Relaxed crystal structures

CsNa2Bi (Pmmn), relaxed in r2SCAN+rVV10:
{"group": "Pmmn", "origin": 2, "cell": {"a": 5.468, "b": 7.73, "c": 7.538}, "sites": [["Cs", "2a", 0.25, 0.25, 0.0963], ["Na", "4e", 0.25, 0.0384, 0.61], ["Bi", "2b", 0.25, 0.75, 0.3034]]}

LiBiTe2 (P3m1), relaxed in r2SCAN+rVV10:
{"group": "P3m1", "cell": {"a": 4.437, "c": 7.513}, "sites": [["Bi", "1a", 0, 0, 0], ["Te", "1b", "1/3", "2/3", 0.2251], ["Li", "1b", "1/3", "2/3", 0.5938], ["Te", "1c", "2/3", "1/3", 0.737]]}

LiBiTe2 (P63mc), relaxed in r2SCAN+rVV10:
{"group": "P6_3mc", "cell": {"a": 4.365, "c": 14.215}, "sites": [["Bi", "2b", "1/3", "2/3", 0], ["Te", "2a", 0, 0, 0.1326], ["Li", "2b", "2/3", "1/3", 0.2438], ["Te", "2b", "1/3", "2/3", 0.369]]}

LiBiTe2 (I41/amd), relaxed in r2SCAN+rVV10:
{"group": "I4_1/amd", "origin": 1, "cell": {"a": 6.174, "c": 12.409}, "sites": [["Bi", "4a", 0, 0, 0], ["Li", "4b", 0, 0, 0.5], ["Te", "8e", 0, 0, 0.2514]]}
